Relaxed structures from a DFT study of one Nb atom on free-standing pristine monolayer 1H-TaS2

They can include metastable forms and reference structures, such as a clean host or a free molecule. Learned potentials proposed many of the starting structures, and made any amorphous part.

A slab (NbS32Ta16, net moment 2 μB), relaxed in rev-vdW-DF2:
49
Lattice="13.3021 0 0 -6.6511 11.52 0 0 0 17" pbc="T T F"
S 6.646 3.842 6.497
S 4.979 0.93 6.571
S 8.312 0.93 6.571
S 3.295 3.851 6.57
S 10.001 3.856 6.571
S -1.666 6.717 6.639
S 1.665 6.719 6.644
S 4.962 6.74 6.57
S 8.336 6.742 6.57
S 0.002 9.605 6.639
S 1.625 0.94 6.708
S 11.671 0.942 6.707
S -0.001 3.816 6.655
S -3.348 9.613 6.653
S 3.347 9.613 6.656
S 6.649 9.642 6.707
Ta 3.391 1.958 8.126
Ta 6.645 1.981 8.101
Ta 9.903 1.962 8.124
Ta 5.027 4.777 8.102
Ta 8.258 4.774 8.1
Ta 6.651 7.603 8.124
Ta -1.661 4.775 8.192
Ta 1.663 4.776 8.194
Ta -3.34 7.695 8.191
Ta -0.006 7.684 8.201
Ta 3.347 7.692 8.194
Ta -1.683 10.566 8.191
Ta 1.685 10.571 8.193
Ta 0 1.952 8.275
Ta -4.955 10.541 8.276
Ta 4.962 10.546 8.275
S 5.035 0.986 9.702
S 8.257 0.988 9.701
S 6.647 3.842 9.699
S 3.371 3.869 9.707
S 9.924 3.875 9.7
S -1.674 6.713 9.748
S 1.67 6.716 9.747
S 4.986 6.665 9.706
S 8.316 6.665 9.701
S 0.001 9.613 9.749
S 1.889 1.086 9.844
S 11.403 1.099 9.837
S -0.001 3.876 9.81
S 6.656 9.336 9.841
S -3.294 9.581 9.81
S 3.296 9.584 9.81
Nb 13.289 0.003 10.502

A slab (NbS32Ta16), relaxed in rev-vdW-DF2:
49
Lattice="13.3021 0 0 -6.6511 11.52 0 0 0 17" pbc="T T F"
S 8.314 0.967 6.243
S 3.333 3.838 6.244
S 9.968 3.846 6.245
S -1.67 6.716 6.244
S 4.996 6.714 6.247
S 6.657 9.594 6.244
S 1.675 0.952 6.253
S 4.991 0.973 6.265
S 11.613 0.951 6.273
S -0.006 3.866 6.27
S 6.637 3.856 6.276
S 1.668 6.726 6.259
S 8.293 6.723 6.28
S -3.338 9.592 6.264
S 0.002 9.6 6.269
S 3.323 9.593 6.257
Ta 0.005 1.918 7.767
Ta 3.324 1.947 7.814
Ta 6.681 1.932 7.823
Ta 9.946 1.96 7.815
Ta -1.709 4.805 7.815
Ta 1.71 4.794 7.811
Ta 4.973 4.824 7.834
Ta 8.32 4.793 7.836
Ta -3.32 7.651 7.824
Ta -0.012 7.652 7.816
Ta 3.358 7.664 7.821
Ta 6.62 7.681 7.834
Ta -5.012 10.547 7.815
Ta 5.017 10.518 7.811
Ta -1.675 10.565 7.817
Ta 1.683 10.584 7.816
S 1.669 0.956 9.404
S 4.99 0.972 9.374
S 8.314 0.966 9.397
S 11.628 0.952 9.388
S 3.327 3.837 9.405
S 9.976 3.841 9.41
S 0.001 3.854 9.39
S 6.638 3.853 9.39
S -1.668 6.716 9.397
S 1.668 6.724 9.375
S 4.991 6.717 9.415
S 8.296 6.723 9.387
S -3.336 9.593 9.377
S 0.003 9.6 9.369
S 3.324 9.594 9.378
S 6.655 9.599 9.406
Nb -0.012 1.926 10.757

A slab (NbS32Ta16, net moment 2 μB), relaxed in rev-vdW-DF2:
49
Lattice="13.3021 0 0 -6.6511 11.52 0 0 0 17" pbc="T T F"
S 9.937 3.863 6.497
S 8.271 0.949 6.57
S 11.603 0.95 6.572
S -0.009 3.877 6.572
S 6.586 3.872 6.57
S 1.626 6.736 6.64
S 4.956 6.738 6.643
S -1.675 6.762 6.57
S 8.254 6.76 6.57
S 3.293 9.623 6.64
S 1.659 0.962 6.707
S 4.917 0.96 6.708
S 3.291 3.835 6.655
S -0.056 9.632 6.652
S 6.638 9.633 6.655
S -3.361 9.662 6.708
Ta -0.108 1.982 8.123
Ta 6.684 1.978 8.124
Ta 9.937 2.001 8.1
Ta -1.753 4.793 8.1
Ta 8.318 4.797 8.102
Ta -3.36 7.623 8.125
Ta 1.632 4.795 8.193
Ta 4.953 4.795 8.194
Ta -0.049 7.713 8.191
Ta 3.287 7.702 8.202
Ta 6.637 7.713 8.194
Ta 1.609 10.586 8.191
Ta 4.977 10.589 8.193
Ta 3.291 1.97 8.275
Ta -5.049 10.564 8.275
Ta -1.663 10.56 8.276
S 8.328 1.006 9.701
S 11.549 1.008 9.7
S -0.087 3.894 9.7
S 6.662 3.889 9.706
S 9.939 3.862 9.699
S -1.695 6.685 9.702
S 1.617 6.732 9.749
S 4.963 6.735 9.747
S 8.277 6.685 9.706
S 3.292 9.633 9.748
S 1.39 1.117 9.837
S 5.184 1.106 9.841
S 3.29 3.894 9.81
S -3.355 9.358 9.842
S -0.002 9.601 9.81
S 6.586 9.604 9.81
Nb 3.28 0.026 10.503

A slab (NbS32Ta16, net moment 2 μB), relaxed in rev-vdW-DF2:
49
Lattice="13.3021 0 0 -6.6511 11.52 0 0 0 17" pbc="T T F"
S 6.968 9.428 6.624
S 11.632 1.284 6.665
S 3.061 9.466 6.676
S 1.648 0.952 6.95
S 4.987 0.982 6.94
S 8.337 0.957 6.943
S 3.341 3.841 6.933
S 6.642 3.846 6.942
S 9.95 3.844 6.94
S 8.298 6.698 6.95
S 4.997 6.754 6.948
S -0.007 9.635 6.941
S 0.037 3.841 6.956
S -1.655 6.729 6.983
S 1.69 6.705 6.951
S -3.303 9.638 6.955
Ta 5.034 10.554 7.221
Ta -0.058 1.889 8.505
Ta 3.312 1.928 8.503
Ta 6.672 1.917 8.501
Ta 10.032 1.921 8.504
Ta -1.66 4.745 8.501
Ta 1.701 4.793 8.502
Ta 4.984 4.827 8.502
Ta 8.309 4.792 8.499
Ta -3.372 7.711 8.501
Ta 0.06 7.715 8.501
Ta 3.333 7.755 8.505
Ta 6.676 7.767 8.505
Ta -5.044 10.511 8.506
Ta 1.697 10.532 8.504
Ta -1.645 10.591 8.5
Nb 5.038 10.552 9.833
S 0.037 3.845 10.049
S -1.654 6.729 10.018
S -3.298 9.636 10.049
S 1.648 0.953 10.061
S 4.988 0.98 10.062
S 8.335 0.959 10.064
S 3.341 3.841 10.072
S 6.644 3.847 10.059
S 9.949 3.849 10.062
S 1.687 6.703 10.054
S 8.302 6.694 10.053
S 4.997 6.752 10.062
S -0.011 9.633 10.062
S 11.629 1.304 10.332
S 3.043 9.459 10.32
S 6.989 9.415 10.376

A slab (NbS32Ta16, net moment 2 μB), relaxed in rev-vdW-DF2:
49
Lattice="13.3021 0 0 -6.6511 11.52 0 0 0 17" pbc="T T F"
S 3.351 8.808 6.169
S 1.466 6.636 7.233
S 5.251 6.622 7.218
S 3.369 3.792 7.337
S 0 3.816 7.427
S 6.732 3.797 7.415
S -1.668 6.711 7.44
S 8.395 6.705 7.427
S 8.405 0.909 7.512
S 1.691 0.961 7.487
S 5.033 0.962 7.478
S 11.668 0.955 7.548
S 10.019 3.77 7.466
S -3.291 9.62 7.527
Ta 3.421 10.646 7.501
S 0.07 9.659 7.587
S 6.612 9.664 7.596
Ta 3.371 7.531 8.409
Ta 1.738 4.779 8.889
Ta 5.007 4.778 8.886
Ta 6.669 1.948 9.046
Ta 3.36 1.953 9.007
Ta -1.651 4.785 9.013
Ta 8.373 4.768 9.004
Ta -3.298 7.654 9.045
Ta -0.015 7.678 8.977
Ta 6.747 7.666 8.964
Ta 0.081 1.978 9.067
Ta -4.933 10.611 9.097
Ta -1.655 10.629 9.103
Ta 10.019 2.007 9.157
Ta 1.388 10.804 9.423
Nb 5.34 10.832 9.485
S 3.357 9.52 9.763
S 1.812 6.8 10.311
S 4.917 6.796 10.309
S 3.372 3.92 10.513
S 6.637 3.92 10.538
S 0.097 3.951 10.547
S 1.736 1.024 10.632
S 4.995 1.038 10.628
S 10.008 3.919 10.645
S -1.612 6.712 10.579
S 8.333 6.698 10.574
S -3.29 9.593 10.628
S 6.829 9.448 10.733
S -0.098 9.482 10.737
S 8.31 1.156 10.814
S 11.723 1.218 10.831

A slab (NbS32Ta16, net moment 2 μB), relaxed in rev-vdW-DF2:
49
Lattice="13.3021 0 0 -6.6511 11.52 0 0 0 17" pbc="T T F"
S 6.633 8.743 6.17
S 4.749 6.624 7.244
S 8.538 6.619 7.234
S 6.651 3.798 7.349
S 3.283 3.806 7.435
S 10.015 3.802 7.425
S -1.626 6.705 7.436
S 1.615 6.706 7.44
S 1.644 0.949 7.544
S 11.678 0.926 7.516
S 4.98 0.968 7.487
S 8.316 0.97 7.482
S 0.002 3.773 7.468
S -0.005 9.622 7.531
Nb 6.682 10.618 7.466
S -3.399 9.659 7.586
S 3.359 9.656 7.576
Ta 6.65 7.552 8.418
Ta 5.012 4.771 8.9
Ta 8.29 4.776 8.898
Ta 6.644 1.953 9.016
Ta -1.637 4.765 9.013
Ta 1.635 4.781 9.019
Ta -3.276 7.667 8.97
Ta -0.007 7.656 9.047
Ta 3.272 7.678 8.974
Ta 3.371 1.961 9.074
Ta 9.952 1.951 9.054
Ta -1.653 10.623 9.1
Ta 1.637 10.633 9.101
Ta -0.005 2.002 9.154
Ta -4.676 10.825 9.442
Ta 4.681 10.808 9.399
S 6.655 9.532 9.79
S 5.092 6.8 10.315
S 8.202 6.799 10.316
S 6.654 3.924 10.523
S 9.924 3.924 10.547
S 5.028 1.03 10.642
S 8.279 1.037 10.634
S 3.376 3.937 10.558
S -1.686 6.706 10.576
S 1.675 6.712 10.58
S -0.003 9.598 10.626
S -0.005 3.911 10.651
S -3.201 9.475 10.734
S 3.197 9.488 10.724
S 11.599 1.148 10.81
S 1.694 1.174 10.83

A slab (NbS32Ta16, net moment 2 μB), relaxed in rev-vdW-DF2:
49
Lattice="13.3021 0 0 -6.6511 11.52 0 0 0 17" pbc="T T F"
S 6.648 8.699 6.277
Nb 6.649 10.817 7.017
S 4.899 6.672 7.445
S 1.711 0.953 7.51
S 4.988 0.978 7.548
S 8.3 0.976 7.543
S 11.591 0.953 7.519
S -0.002 3.818 7.502
S 3.33 3.835 7.495
S 6.644 3.842 7.487
S 9.972 3.837 7.502
S -1.653 6.723 7.514
S 1.649 6.722 7.516
S 8.398 6.667 7.452
S -3.388 9.661 7.533
S -0.002 9.653 7.508
S 3.379 9.659 7.534
Ta 6.651 7.878 8.815
Ta 4.99 4.814 9.044
Ta 8.301 4.803 9.046
Ta -3.354 7.76 9.03
Ta 3.365 7.756 9.032
Ta 0.01 1.919 9.09
Ta 9.954 1.946 9.102
Ta 3.327 1.952 9.102
Ta 6.649 1.963 9.096
Ta -1.667 4.771 9.062
Ta 1.676 4.77 9.062
Ta 0 7.729 9.058
Ta -1.678 10.551 9.097
Ta 1.681 10.554 9.095
Ta -5.03 10.547 9.24
Ta 5.025 10.548 9.238
S 5.065 6.797 10.498
S 8.236 6.797 10.489
S -0.001 3.865 10.632
S 3.343 3.878 10.647
S 6.643 3.901 10.635
S 9.959 3.881 10.641
S -1.674 6.732 10.585
S 1.673 6.73 10.584
S 1.664 0.996 10.685
S 4.985 0.983 10.652
S 8.302 0.982 10.655
S 11.633 1.001 10.675
S 6.649 9.526 10.723
S -3.291 9.605 10.7
S 0 9.64 10.652
S 3.285 9.603 10.699

A slab (NbS32Ta16, net moment 3 μB), relaxed in rev-vdW-DF2:
49
Lattice="13.3021 0 0 -6.6511 11.52 0 0 0 17" pbc="T T F"
S 8.308 0.97 6.25
S 3.333 3.842 6.245
S -1.674 6.722 6.25
S 1.673 6.722 6.248
S 4.993 6.718 6.248
S 3.329 9.592 6.248
S 6.654 9.594 6.245
S 1.671 0.956 6.254
S 4.991 0.974 6.253
S 11.619 0.953 6.259
S 9.962 3.85 6.251
S -0.003 3.863 6.259
S 6.641 3.854 6.263
S 8.297 6.724 6.263
S -3.336 9.592 6.253
S -0.004 9.604 6.278
Ta -0.003 1.923 7.765
Ta 3.331 1.946 7.809
Ta 6.66 1.942 7.82
Ta 9.965 1.952 7.81
Ta -1.696 4.796 7.81
Ta 1.701 4.796 7.808
Ta 4.987 4.822 7.829
Ta 8.298 4.81 7.83
Ta 0.008 7.64 7.813
Ta -3.339 7.662 7.82
Ta 3.349 7.667 7.819
Ta 6.632 7.671 7.829
Ta -5.007 10.544 7.809
Ta 5.012 10.531 7.808
Ta -1.695 10.58 7.815
Ta 1.702 10.575 7.813
S 1.67 0.957 9.4
S 4.991 0.974 9.38
S 8.308 0.969 9.382
S 11.627 0.953 9.398
S 3.327 3.84 9.395
S 9.971 3.844 9.393
S 0.001 3.856 9.398
S 6.641 3.852 9.394
S -1.673 6.722 9.382
S 1.673 6.722 9.381
S 4.99 6.72 9.407
S 8.299 6.724 9.394
S -3.335 9.592 9.38
S -0.003 9.603 9.354
S 3.33 9.592 9.381
S 6.653 9.6 9.395
Nb -0.005 1.924 10.755
